Relaxed structures from a DFT study of WCl5 adsorbed on bare Co(0001)

They can include metastable forms and reference structures, such as a clean host or a free molecule. Learned potentials proposed many of the starting structures, and made any amorphous part.

A slab (Cl5Co64W, net moment 114.2 μB), relaxed in r2SCAN+rVV10 with the first 32 atoms held:
70
Lattice="9.8533 0 0 -4.9267 8.5332 0 0 0 27" pbc="T T F"
Co 0 1.422 5
Co 2.463 1.422 5
Co 4.927 1.422 5
Co 7.39 1.422 5
Co -1.232 3.555 5
Co 1.232 3.555 5
Co 3.695 3.555 5
Co 6.158 3.555 5
Co -2.463 5.689 5
Co 0 5.689 5
Co 2.463 5.689 5
Co 4.927 5.689 5
Co -3.695 7.822 5
Co -1.232 7.822 5
Co 1.232 7.822 5
Co 3.695 7.822 5
Co 1.232 0.711 7.001
Co 3.695 0.711 7.001
Co 6.158 0.711 7.001
Co 8.622 0.711 7.001
Co 0 2.844 7.001
Co 2.463 2.844 7.001
Co 4.927 2.844 7.001
Co 7.39 2.844 7.001
Co -1.232 4.978 7.001
Co 1.232 4.978 7.001
Co 3.695 4.978 7.001
Co 6.158 4.978 7.001
Co -2.463 7.111 7.001
Co 0 7.111 7.001
Co 2.463 7.111 7.001
Co 4.927 7.111 7.001
Co 4.931 1.46 9.034
Co -1.261 3.578 9.05
Co 2.425 5.709 9.036
Co 4.908 5.704 9.043
Co -1.271 7.826 9.045
Co 3.654 7.836 9.048
Co -0.026 1.433 9.076
Co 7.361 1.434 9.059
Co 2.384 1.46 9.07
Co 1.205 3.58 9.055
Co 3.656 3.56 9.079
Co 6.115 3.575 9.074
Co -2.49 5.684 9.075
Co -0.046 5.716 9.086
Co 1.182 7.842 9.091
Co -3.72 7.858 9.078
Co 3.664 0.732 10.862
Co 3.666 5.017 10.944
Co 6.135 0.73 11.043
Co 8.597 0.733 10.964
Co 4.878 2.848 11.049
Co 7.357 2.848 10.962
Co -0.015 2.872 10.959
Co 1.209 4.982 10.958
Co 6.104 4.98 11.005
Co -2.5 7.113 11.002
Co 2.453 7.103 10.973
Co 4.879 7.118 10.952
Co 2.451 2.87 11.071
Co -1.234 4.979 11.057
Co -0.014 7.134 11.074
Co 1.197 0.686 11.155
Cl 3.608 2.36 13.141
Cl -2.326 6.008 13.102
Cl 0.665 8.081 13.114
W -1.827 8.454 13.092
Cl 0.788 0.437 13.427
Cl -1.56 8.403 15.412

A slab (Cl5Co64W, net moment 114.2 μB), relaxed in r2SCAN+rVV10 with the first 32 atoms held:
70
Lattice="9.8533 0 0 -4.9267 8.5332 0 0 0 27" pbc="T T F"
Co 0 1.422 5
Co 2.463 1.422 5
Co 4.927 1.422 5
Co 7.39 1.422 5
Co -1.232 3.555 5
Co 1.232 3.555 5
Co 3.695 3.555 5
Co 6.158 3.555 5
Co -2.463 5.689 5
Co 0 5.689 5
Co 2.463 5.689 5
Co 4.927 5.689 5
Co -3.695 7.822 5
Co -1.232 7.822 5
Co 1.232 7.822 5
Co 3.695 7.822 5
Co 1.232 0.711 7.001
Co 3.695 0.711 7.001
Co 6.158 0.711 7.001
Co 8.622 0.711 7.001
Co 0 2.844 7.001
Co 2.463 2.844 7.001
Co 4.927 2.844 7.001
Co 7.39 2.844 7.001
Co -1.232 4.978 7.001
Co 1.232 4.978 7.001
Co 3.695 4.978 7.001
Co 6.158 4.978 7.001
Co -2.463 7.111 7.001
Co 0 7.111 7.001
Co 2.463 7.111 7.001
Co 4.927 7.111 7.001
Co -0.022 1.453 9.045
Co -2.495 5.718 9.048
Co -0.021 5.697 9.044
Co -1.267 7.846 9.036
Co 3.666 7.801 9.034
Co 2.417 1.449 9.086
Co 4.894 1.433 9.054
Co 7.319 1.472 9.071
Co -1.274 3.56 9.078
Co 1.224 3.581 9.074
Co 3.663 3.57 9.05
Co 6.138 3.573 9.075
Co 2.426 5.716 9.074
Co 4.903 5.709 9.059
Co -3.736 7.855 9.092
Co 1.209 7.854 9.079
Co 8.589 0.727 10.866
Co -0.047 7.117 10.945
Co 3.681 0.729 10.958
Co 4.897 2.844 10.959
Co -0.018 2.875 10.998
Co -1.26 5.017 10.952
Co 1.204 5.023 11.007
Co 3.676 5.005 10.962
Co 6.128 4.989 10.963
Co -2.46 7.125 10.974
Co 4.9 7.122 11.043
Co 2.437 7.151 11.048
Co 1.207 0.713 11.074
Co 6.131 0.709 11.072
Co 2.463 2.846 11.057
Co 7.396 2.889 11.153
W -0.836 1.629 13.092
Cl 1.032 3.288 13.096
Cl -4.197 8.188 13.114
Cl 2.231 8.507 13.143
Cl 7.415 3.373 13.426
Cl -0.65 1.432 15.412

A slab (Cl5Co64W, net moment 116.4 μB), relaxed in r2SCAN+rVV10 with the first 32 atoms held:
70
Lattice="9.8533 0 0 -4.9267 8.5332 0 0 0 27" pbc="T T F"
Co 0 1.422 5
Co 2.463 1.422 5
Co 4.927 1.422 5
Co 7.39 1.422 5
Co -1.232 3.555 5
Co 1.232 3.555 5
Co 3.695 3.555 5
Co 6.158 3.555 5
Co -2.463 5.689 5
Co 0 5.689 5
Co 2.463 5.689 5
Co 4.927 5.689 5
Co -3.695 7.822 5
Co -1.232 7.822 5
Co 1.232 7.822 5
Co 3.695 7.822 5
Co 1.232 0.711 7.001
Co 3.695 0.711 7.001
Co 6.158 0.711 7.001
Co 8.622 0.711 7.001
Co 0 2.844 7.001
Co 2.463 2.844 7.001
Co 4.927 2.844 7.001
Co 7.39 2.844 7.001
Co -1.232 4.978 7.001
Co 1.232 4.978 7.001
Co 3.695 4.978 7.001
Co 6.158 4.978 7.001
Co -2.463 7.111 7.001
Co 0 7.111 7.001
Co 2.463 7.111 7.001
Co 4.927 7.111 7.001
Co 7.398 1.46 9.03
Co 1.206 3.575 9.039
Co -2.492 5.704 9.044
Co 4.896 5.707 9.039
Co -3.728 7.841 9.047
Co -0.028 1.429 9.069
Co 2.433 1.434 9.081
Co 4.856 1.45 9.054
Co -1.27 3.578 9.069
Co 3.673 3.574 9.067
Co 6.125 3.556 9.087
Co -0.032 5.707 9.08
Co 2.44 5.712 9.07
Co 1.195 7.801 9.052
Co 3.649 7.845 9.093
Co -1.241 7.852 9.086
Co 6.128 0.722 10.84
Co 1.197 0.721 10.976
Co -0.031 2.85 10.962
Co 2.443 2.876 10.975
Co -1.262 4.98 10.976
Co 1.229 4.984 10.979
Co 3.677 4.991 10.963
Co 6.135 5.013 10.958
Co -2.487 7.12 10.951
Co 4.927 7.109 10.963
Co 3.656 0.726 11.112
Co 8.579 0.723 11.064
Co 7.356 2.838 11.059
Co 4.915 2.861 11.07
Co -0.021 7.11 11.096
Co 2.455 7.133 11.077
W 5.48 0.31 13.072
Cl 6.11 2.788 13.113
Cl 3.016 8.179 13.131
Cl -0.038 6.523 13.344
Cl 3.169 0.933 13.372
Cl 5.799 0.512 15.378

A slab (Cl5Co64W, net moment 115.9 μB), relaxed in r2SCAN+rVV10 with the first 32 atoms held:
70
Lattice="9.8533 0 0 -4.9267 8.5332 0 0 0 27" pbc="T T F"
Co 0 1.422 5
Co 2.463 1.422 5
Co 4.927 1.422 5
Co 7.39 1.422 5
Co -1.232 3.555 5
Co 1.232 3.555 5
Co 3.695 3.555 5
Co 6.158 3.555 5
Co -2.463 5.689 5
Co 0 5.689 5
Co 2.463 5.689 5
Co 4.927 5.689 5
Co -3.695 7.822 5
Co -1.232 7.822 5
Co 1.232 7.822 5
Co 3.695 7.822 5
Co 1.232 0.711 7.001
Co 3.695 0.711 7.001
Co 6.158 0.711 7.001
Co 8.622 0.711 7.001
Co 0 2.844 7.001
Co 2.463 2.844 7.001
Co 4.927 2.844 7.001
Co 7.39 2.844 7.001
Co -1.232 4.978 7.001
Co 1.232 4.978 7.001
Co 3.695 4.978 7.001
Co 6.158 4.978 7.001
Co -2.463 7.111 7.001
Co 0 7.111 7.001
Co 2.463 7.111 7.001
Co 4.927 7.111 7.001
Co 4.897 1.44 9.049
Co 1.202 3.561 9.048
Co 6.128 3.573 9.049
Co 2.444 5.712 9.048
Co -0.052 1.426 9.075
Co 2.446 1.447 9.052
Co 7.373 1.432 9.072
Co -1.263 3.587 9.053
Co 3.656 3.578 9.082
Co -2.511 5.7 9.076
Co -0.045 5.715 9.064
Co 4.896 5.691 9.051
Co -3.719 7.836 9.061
Co 1.188 7.833 9.054
Co -1.266 7.857 9.075
Co 3.664 7.865 9.075
Co 1.206 4.993 10.945
Co 1.201 0.748 10.99
Co 6.133 0.728 10.962
Co 3.679 0.765 11.003
Co -0.048 2.886 10.954
Co 2.415 2.908 11.041
Co 4.911 2.854 10.955
Co 7.363 2.859 10.962
Co -1.26 4.999 11.025
Co 3.616 4.989 11.042
Co 6.104 4.964 11.004
Co -2.466 7.113 11.011
Co -0.033 7.126 11.023
Co 2.403 7.133 10.954
Co 4.879 7.121 10.987
Co 8.601 0.724 11.142
Cl 2.418 1.454 13.043
Cl 4.875 5.702 13.041
W -3.813 7.884 13.048
Cl -1.586 6.598 13.074
Cl 8.881 0.553 13.457
Cl -3.612 7.765 15.366

A slab (Cl5Co64W, net moment 114.2 μB), relaxed in r2SCAN+rVV10 with the first 32 atoms held:
70
Lattice="9.8533 0 0 -4.9267 8.5332 0 0 0 27" pbc="T T F"
Co 0 1.422 5
Co 2.463 1.422 5
Co 4.927 1.422 5
Co 7.39 1.422 5
Co -1.232 3.555 5
Co 1.232 3.555 5
Co 3.695 3.555 5
Co 6.158 3.555 5
Co -2.463 5.689 5
Co 0 5.689 5
Co 2.463 5.689 5
Co 4.927 5.689 5
Co -3.695 7.822 5
Co -1.232 7.822 5
Co 1.232 7.822 5
Co 3.695 7.822 5
Co 1.232 0.711 7.001
Co 3.695 0.711 7.001
Co 6.158 0.711 7.001
Co 8.622 0.711 7.001
Co 0 2.844 7.001
Co 2.463 2.844 7.001
Co 4.927 2.844 7.001
Co 7.39 2.844 7.001
Co -1.232 4.978 7.001
Co 1.232 4.978 7.001
Co 3.695 4.978 7.001
Co 6.158 4.978 7.001
Co -2.463 7.111 7.001
Co 0 7.111 7.001
Co 2.463 7.111 7.001
Co 4.927 7.111 7.001
Co 7.392 1.459 9.034
Co -2.482 5.704 9.044
Co 4.888 5.709 9.036
Co -3.736 7.836 9.048
Co 1.193 7.827 9.045
Co -0.03 1.435 9.059
Co 2.437 1.433 9.075
Co 4.848 1.46 9.071
Co -1.275 3.576 9.074
Co 1.202 3.578 9.05
Co 3.669 3.579 9.054
Co 6.119 3.561 9.079
Co -0.027 5.684 9.074
Co 2.417 5.716 9.086
Co 3.645 7.843 9.091
Co -1.257 7.858 9.078
Co 6.128 0.732 10.866
Co 6.128 5.017 10.945
Co 1.206 0.733 10.963
Co 8.598 0.73 11.042
Co -0.033 2.848 10.962
Co 7.342 2.848 11.048
Co 2.448 2.871 10.959
Co -1.286 4.98 11.007
Co 3.672 4.981 10.957
Co -2.513 7.117 10.952
Co -0.036 7.112 11
Co 4.916 7.103 10.974
Co 4.914 2.869 11.072
Co 1.23 4.978 11.057
Co 2.449 7.133 11.073
Co 3.659 0.684 11.153
Cl 6.068 2.353 13.143
Cl 0.132 6.001 13.098
Cl 3.127 8.078 13.114
W 0.634 8.447 13.092
Cl 3.25 0.429 13.426
Cl 0.898 8.379 15.411

A slab (Cl5Co64W, net moment 101.7 μB), relaxed in rev-vdW-DF2 with the first 32 atoms held:
70
Lattice="9.8918 0 0 -4.9459 8.5665 0 0 0 27.1053" pbc="T T F"
Co 0 1.428 5.019
Co 2.473 1.428 5.019
Co 4.946 1.428 5.019
Co 7.419 1.428 5.019
Co -1.237 3.569 5.019
Co 1.237 3.569 5.019
Co 3.709 3.569 5.019
Co 6.182 3.569 5.019
Co -2.473 5.711 5.019
Co 0 5.711 5.019
Co 2.473 5.711 5.019
Co 4.946 5.711 5.019
Co -3.709 7.853 5.019
Co -1.237 7.853 5.019
Co 1.237 7.853 5.019
Co 3.709 7.853 5.019
Co 1.237 0.714 7.028
Co 3.709 0.714 7.028
Co 6.182 0.714 7.028
Co 8.656 0.714 7.028
Co 0 2.855 7.028
Co 2.473 2.855 7.028
Co 4.946 2.855 7.028
Co 7.419 2.855 7.028
Co -1.237 4.997 7.028
Co 1.237 4.997 7.028
Co 3.709 4.997 7.028
Co 6.182 4.997 7.028
Co -2.473 7.139 7.028
Co 0 7.139 7.028
Co 2.473 7.139 7.028
Co 4.946 7.139 7.028
Co 3.714 7.814 9.019
Co -1.23 7.853 9.047
Co 0.028 1.448 9.063
Co 2.474 1.421 9.067
Co 4.954 1.421 9.067
Co 7.401 1.447 9.063
Co -1.232 3.539 9.101
Co 1.237 3.566 9.07
Co 3.714 3.565 9.058
Co 6.192 3.565 9.072
Co -2.467 5.702 9.05
Co 0.003 5.703 9.05
Co 2.476 5.713 9.077
Co 4.953 5.714 9.078
Co -3.715 7.856 9.071
Co 1.253 7.857 9.071
Co 8.66 0.709 10.883
Co 3.714 0.705 10.986
Co 2.49 2.851 10.996
Co 4.934 2.853 10.994
Co -1.233 5.017 10.981
Co 1.244 5.011 10.987
Co 3.714 5.005 10.999
Co 6.183 5.01 10.99
Co -2.448 7.125 10.975
Co -0.017 7.126 10.974
Co 1.263 0.689 11.058
Co 6.163 0.69 11.059
Co 0.014 2.875 11.13
Co 7.413 2.871 11.132
Co 2.469 7.152 11.053
Co 4.958 7.151 11.054
W 8.669 1.58 13.091
Cl -4.436 8.332 13.111
Cl 1.98 8.339 13.113
Cl 0.495 3.231 13.352
Cl 6.962 3.239 13.357
Cl 8.671 1.233 15.421

A slab (Cl5Co64W, net moment 103.6 μB), relaxed in vdW-DF2 with the first 32 atoms held:
70
Lattice="10.2031 0 0 -5.1016 8.8362 0 0 0 27.9585" pbc="T T F"
Co 0 1.472 5.178
Co 2.55 1.472 5.178
Co 5.102 1.472 5.178
Co 7.652 1.472 5.178
Co -1.276 3.681 5.178
Co 1.276 3.681 5.178
Co 3.826 3.681 5.178
Co 6.377 3.681 5.178
Co -2.55 5.891 5.178
Co 0 5.891 5.178
Co 2.55 5.891 5.178
Co 5.102 5.891 5.178
Co -3.826 8.1 5.178
Co -1.276 8.1 5.178
Co 1.276 8.1 5.178
Co 3.826 8.1 5.178
Co 1.276 0.736 7.249
Co 3.826 0.736 7.249
Co 6.377 0.736 7.249
Co 8.928 0.736 7.249
Co 0 2.945 7.249
Co 2.55 2.945 7.249
Co 5.102 2.945 7.249
Co 7.652 2.945 7.249
Co -1.276 5.155 7.249
Co 1.276 5.155 7.249
Co 3.826 5.155 7.249
Co 6.377 5.155 7.249
Co -2.55 7.363 7.249
Co 0 7.363 7.249
Co 2.55 7.363 7.249
Co 5.102 7.363 7.249
Co 2.557 1.462 9.349
Co 5.116 1.463 9.35
Co 3.836 3.675 9.333
Co -2.541 5.876 9.328
Co 0.009 5.877 9.329
Co -1.265 8.098 9.328
Co 3.836 8.068 9.324
Co 0.03 1.492 9.371
Co 7.641 1.49 9.372
Co -1.266 3.637 9.405
Co 1.276 3.672 9.364
Co 6.396 3.671 9.367
Co 2.56 5.892 9.361
Co 5.112 5.892 9.361
Co -3.828 8.099 9.356
Co 1.297 8.102 9.356
Co 3.835 0.723 11.323
Co 8.936 0.757 11.27
Co 2.579 2.936 11.326
Co 5.088 2.94 11.325
Co -1.268 5.17 11.313
Co 1.29 5.169 11.319
Co 3.835 5.158 11.337
Co 6.379 5.168 11.32
Co -2.516 7.338 11.305
Co -0.019 7.34 11.304
Co 1.322 0.699 11.392
Co 6.346 0.702 11.398
Co 2.552 7.373 11.389
Co 5.113 7.373 11.393
Co 0.023 2.964 11.516
Co 7.646 2.963 11.522
W 8.948 1.611 13.609
Cl -4.555 8.592 13.597
Cl 2.004 8.636 13.605
Cl 0.509 3.289 13.87
Cl 7.224 3.323 13.881
Cl 8.956 1.22 15.967
